Relaxed point defects in Sc4HfN5 (Immm)

Each is one defect in a periodic cell, named by the atoms that it adds and removes. Nearby atoms may have rearranged, and its site needn't be the most stable one. Unless it was free, the lattice is the bulk crystal's, which may come from another functional.

O in place of one N atom (Hf6N29OSc24), relaxed in r2SCAN:
60
Lattice="-3.1835 -8.9818 0 -9.5506 0 0 4.7753 -2.2454 -7.9655" pbc="T T T"
Hf -4.773 -6.742 -7.964
Hf -1.595 -6.743 -7.964
Hf 1.591 -2.244 -7.963
N -6.366 -6.735 -6.408
N -3.185 -6.736 -6.409
N 0 -6.736 -6.408
N -3.184 -2.245 -6.397
N -0.006 -2.247 -6.399
N 3.189 -2.245 -6.4
Sc -6.368 -8.982 -6.34
Sc -3.179 -8.979 -6.341
Sc -0.003 -8.979 -6.34
Sc -6.37 -4.495 -6.339
Sc -3.183 -4.489 -6.344
Sc 0.002 -4.493 -6.339
N -7.95 -8.994 -4.768
N -4.784 -8.993 -4.767
N -1.592 -8.981 -4.776
Sc -7.962 -6.734 -4.763
Sc -4.775 -6.738 -4.769
Sc -1.589 -6.741 -4.764
N -4.767 -4.48 -4.769
N -1.601 -4.479 -4.77
N 1.592 -4.492 -4.778
Sc -4.805 -2.247 -4.793
Sc -1.561 -2.244 -4.794
Sc 1.592 -2.245 -4.763
Sc -9.551 -8.982 -3.202
Sc -3.184 -8.98 -3.203
Sc -6.367 -8.938 -3.202
N -9.55 -6.736 -3.189
N -6.367 -6.748 -3.189
N -3.184 -6.724 -3.19
Sc -6.367 -4.492 -3.204
Sc -3.184 -4.534 -3.208
Sc 0 -4.491 -3.206
N -6.352 -2.246 -3.186
O -3.183 -2.246 -3.184
N -0.015 -2.245 -3.186
N -11.143 -8.981 -1.557
N -7.952 -8.991 -1.564
N -4.781 -8.992 -1.565
Sc -7.962 -6.735 -1.623
Sc -4.776 -6.736 -1.618
Sc -1.589 -6.739 -1.624
N -7.958 -4.492 -1.557
N -4.769 -4.482 -1.565
N -1.598 -4.481 -1.563
Sc -7.959 -2.246 -1.626
Sc -4.809 -2.247 -1.594
Sc -1.559 -2.244 -1.595
Hf -9.553 -8.976 -0.001
Hf -3.181 -8.974 -0.001
N -9.551 -6.737 -0.001
N -6.366 -6.737 0
N -3.184 -6.738 -0.001
Hf -3.183 -4.493 -0.001
N -9.557 -2.245 -0.008
N -6.361 -2.244 -0.008
N -3.184 -2.245 -0.015

One interstitial He atom (HeHf6N30Sc24), relaxed in r2SCAN with the lattice free:
61
Lattice="0 9.0051 -0.0023 9.5748 0 0 -23.9371 11.2584 -7.9844" pbc="T T T"
N -15.955 11.258 -6.453
N -12.782 11.258 -6.453
N -15.965 15.748 -6.459
N -12.772 15.748 -6.459
Sc -9.581 8.996 -6.371
N -19.156 11.246 -6.442
Sc -15.971 13.509 -6.387
Sc -12.766 13.509 -6.387
Sc -9.581 13.505 -6.376
N -19.156 15.757 -6.448
Sc -15.953 17.999 -6.385
Sc -12.784 17.999 -6.385
N -14.368 8.947 -4.891
N -11.177 8.991 -4.803
N -7.985 8.991 -4.803
Sc -14.368 11.295 -4.849
Sc -11.174 11.261 -4.788
Sc -7.988 11.261 -4.788
N -14.368 13.497 -4.826
N -11.172 13.51 -4.818
N -7.99 13.51 -4.818
Sc -11.169 15.745 -4.804
Sc -7.993 15.745 -4.804
Sc -14.368 15.755 -4.81
N -9.581 6.745 -3.219
N -6.397 6.754 -3.221
N -3.191 6.754 -3.221
Sc -9.581 8.997 -3.238
Sc -6.453 8.957 -3.249
Sc -3.134 8.957 -3.249
He -4.794 10.072 -3.173
N -9.581 11.256 -3.224
N -6.454 11.306 -3.226
N -3.133 11.306 -3.226
Sc -9.581 13.506 -3.239
Sc -6.4 13.501 -3.242
Sc -3.187 13.501 -3.242
Sc -1.595 6.74 -1.651
Sc 1.583 6.74 -1.651
Sc -1.6 11.258 -1.665
Sc 1.588 11.258 -1.665
Sc 4.781 2.285 -1.597
N -1.597 4.501 -1.581
N 1.585 4.501 -1.581
N 4.781 4.496 -1.571
Sc -4.794 6.747 -1.648
N -1.601 8.995 -1.588
N 1.588 8.995 -1.588
N 4.781 8.935 -1.489
N -0.006 2.245 -0.03
N 3.194 2.249 -0.027
N 6.368 2.249 -0.027
Hf -0.006 4.492 -0.031
Hf 3.181 4.505 -0.019
Hf 6.382 4.505 -0.019
N -0.006 6.745 -0.037
N 3.184 6.742 -0.018
N 6.378 6.742 -0.018
Hf -0.006 9.001 -0.036
Hf 3.19 8.989 -0.021
Hf 6.372 8.989 -0.021

One interstitial F atom (FHf7N35Sc28), relaxed in r2SCAN with the lattice free:
71
Lattice="-3.2004 -9.0197 -0.001 -4.8001 2.2556 8.0132 -4.8008 2.2541 -8.0133" pbc="T T T"
N -6.397 -2.252 -6.477
Sc -6.395 -4.501 -6.386
Sc -6.404 -0.045 -6.444
Sc -7.927 -6.724 -4.777
N -7.989 -4.529 -4.813
Sc -8.026 -2.26 -4.791
Sc -4.779 -2.26 -4.791
N -4.587 -0.162 -4.806
F -6.399 1.161 -4.833
Sc -3.184 -0.023 -3.251
N -6.396 -6.754 -3.226
Sc -9.602 -4.513 -3.207
Sc -6.392 -4.496 -3.224
N -9.62 -2.273 -3.194
N -6.4 -2.253 -3.201
N -3.181 -2.284 -3.198
Sc -6.401 -0.041 -3.188
N -6.405 2.409 -2.982
Sc -4.805 -6.756 -1.662
Sc -8.015 -6.748 -1.627
N -11.207 -4.49 -1.552
N -4.803 -4.511 -1.572
Sc -8.007 -2.266 -1.638
Sc -4.79 -2.265 -1.636
N -7.987 -0.011 -1.563
N -4.821 -0.011 -1.576
N -1.594 -0.001 -1.597
Sc -7.986 2.27 -1.62
N -7.995 -4.487 -1.547
Hf -3.207 -9.003 -0.02
N -6.41 -6.746 -0.021
N -3.189 -6.744 -0.023
Hf -9.601 -4.498 0.009
Hf -6.403 -4.512 -0.008
Hf -3.207 -4.526 -0.014
N -9.602 -2.256 0
N -6.403 -2.257 -0.009
N -3.189 -2.262 -0.01
Hf -9.595 -0.013 -0.013
Hf -6.401 -0.005 0.005
Hf -3.191 0.014 -0.028
N -9.618 2.246 0.002
N -6.395 2.253 0.026
N -1.607 0.15 1.331
N -4.815 -4.531 1.534
N -7.983 -0.024 1.537
Sc -4.804 -6.763 1.608
N -11.202 -4.502 1.56
N -8.005 -4.51 1.557
Sc -7.999 -2.26 1.634
Sc -4.81 -2.274 1.64
N -4.798 -0.002 1.555
Sc -7.988 2.237 1.645
Sc -4.809 2.259 1.622
N -6.41 -6.776 3.201
Sc -9.583 -4.511 3.22
Sc -6.413 -4.522 3.22
N -3.414 -2.419 3.205
N -9.6 -2.263 3.199
N -6.431 -2.265 3.201
Sc -6.404 -0.016 3.224
Sc -3.271 0.04 3.234
N -6.368 2.248 3.203
Sc -8.008 -6.758 4.783
N -8.003 -4.513 4.796
Sc -8.001 -2.259 4.78
Sc -4.814 -2.28 4.77
N -4.803 0.002 4.789
Sc -6.401 -4.512 6.369
Sc -6.397 -0.008 6.361
N -6.4 -2.259 6.452

One interstitial Be atom (BeHf7N35Sc28), relaxed in r2SCAN with the lattice free:
71
Lattice="-3.1898 -9.007 0.0007 -4.7876 2.2522 7.9823 -4.7876 2.2533 -7.9826" pbc="T T T"
Sc -6.381 -4.461 -6.396
N -6.394 -2.228 -6.419
Sc -6.402 0.007 -6.371
Sc -7.993 -6.594 -5.01
N -7.992 -4.475 -4.817
Sc -8.025 -2.271 -4.816
Sc -4.797 -2.255 -4.778
N -4.801 0.098 -4.653
N -6.536 -6.86 -3.202
Sc -9.576 -4.496 -3.219
Sc -6.409 -4.496 -3.22
N -9.598 -2.265 -3.206
N -6.413 -2.282 -3.206
N -3.186 -2.277 -3.207
Sc -6.609 -0.152 -3.217
Sc -2.986 -0.147 -3.219
Be -4.799 1.13 -3.229
N -6.254 2.148 -3.202
N -4.802 0.092 -1.694
Sc -4.8 -6.748 -1.64
N -11.158 -4.514 -1.584
N -7.989 -4.474 -1.56
N -4.814 -4.499 -1.582
Sc -8.024 -2.27 -1.617
Sc -4.795 -2.25 -1.65
N -8.01 -0.005 -1.564
N -1.58 -0.017 -1.582
Sc -7.979 2.239 -1.631
Sc -7.991 -6.615 -1.42
N -6.386 -6.74 0.007
N -3.21 -6.744 -0.036
Hf -9.6 -4.462 0.018
Hf -6.384 -4.455 0.016
Hf -3.2 -4.495 -0.024
N -9.589 -2.238 -0.003
N -6.392 -2.228 -0.023
N -3.199 -2.234 -0.024
Hf -9.584 0.008 0.001
Hf -6.4 -0.001 -0.008
Hf -3.196 0.001 -0.021
N -9.573 2.259 0.002
N -6.407 2.267 0.025
N -11.177 -4.484 1.536
N -4.798 -4.489 1.546
N -4.787 0.004 1.535
N -1.618 0.014 1.514
Sc -7.979 -6.745 1.65
Sc -4.819 -6.721 1.582
N -7.996 -4.489 1.573
Sc -7.989 -2.241 1.629
Sc -4.799 -2.248 1.604
N -7.986 0.017 1.561
Sc -7.98 2.263 1.622
N -6.371 -6.772 3.188
Sc -9.585 -4.499 3.195
Sc -6.403 -4.496 3.201
N -6.399 -2.253 3.179
N -3.226 -2.259 3.167
N -9.604 -2.247 3.194
Sc -6.36 -0.036 3.175
Sc -3.193 -0.015 3.182
N -6.362 2.235 3.178
Sc -7.934 -6.769 4.763
N -8.01 -4.51 4.775
Sc -8.001 -2.257 4.764
Sc -4.84 -2.266 4.764
N -4.762 -0.014 4.778
Sc -6.404 -4.495 6.336
N -6.398 -2.252 6.409
Sc -6.36 -0.033 6.356
Hf -7.984 -6.741 7.927

One interstitial P atom (Hf7N35PSc28), relaxed in r2SCAN with the lattice free:
71
Lattice="-3.2208 -9.0571 0.0208 -4.8286 2.245 8.0281 -4.8338 2.2836 -8.0421" pbc="T T T"
Sc -6.232 0.013 -6.597
Sc -6.37 -4.539 -6.465
N -6.377 -2.284 -6.54
N -7.967 -4.557 -4.895
Sc -4.767 -2.267 -4.863
N -4.705 0.002 -4.897
Sc -7.975 -6.776 -4.845
Sc -7.99 -2.447 -4.845
N -7.997 0.871 -3.565
N -6.341 -6.796 -3.267
Sc -9.594 -4.537 -3.265
Sc -6.358 -4.542 -3.278
N -9.629 -2.29 -3.258
N -6.36 -2.304 -3.257
N -3.193 -2.262 -3.278
Sc -3.133 0.015 -3.315
N -6.163 2.422 -3.268
Sc -6.2 -0.038 -3.22
Sc -8.001 2.171 -1.844
Sc -7.976 -6.779 -1.693
Sc -4.767 -6.795 -1.693
Sc -7.99 -2.277 -1.675
Sc -4.757 -2.292 -1.7
N -11.212 -4.547 -1.629
N -7.979 -4.529 -1.596
N -4.769 -4.541 -1.614
N -4.737 -0.004 -1.6
N -1.562 0.02 -1.617
N -7.991 -0.136 -1.399
N -6.37 -6.8 -0.05
N -3.155 -6.807 -0.058
Hf -9.607 -4.555 -0.073
Hf -6.391 -4.553 -0.063
Hf -12.803 -4.531 -0.083
N -9.621 -2.302 -0.055
N -6.41 -2.296 -0.073
N -3.167 -2.271 -0.082
Hf -9.587 -0.039 -0.053
Hf -3.15 -0.008 -0.068
N -9.565 2.251 -0.12
N -6.379 2.254 -0.087
Hf -3.164 -4.53 -0.038
Hf -6.398 0.009 -0.043
N -4.787 -4.566 1.493
N -11.2 -4.547 1.482
N -8.001 -4.546 1.5
Sc -4.919 -2.274 1.457
N -8.002 -0.007 1.523
N -4.782 0.027 1.481
N -1.521 0.018 1.461
Sc -8.005 -6.786 1.574
Sc -4.761 -6.802 1.559
Sc -8.016 -2.289 1.594
Sc -7.969 2.258 1.556
N -6.448 -2.282 3.149
P -3.153 -2.308 3.095
Sc -3.165 0.15 3.109
N -6.389 2.278 3.122
N -6.384 -6.758 3.151
Sc -6.386 -4.551 3.172
Sc -9.599 -4.546 3.171
N -9.607 -2.289 3.154
Sc -6.403 0.005 3.186
Sc -8.012 -6.8 4.749
Sc -8.031 -2.288 4.733
N -7.995 -4.535 4.767
Sc -4.956 -2.328 4.818
N -4.98 0.158 4.764
Sc -6.395 -4.574 6.347
Sc -6.399 0.001 6.308
N -6.414 -2.299 6.442
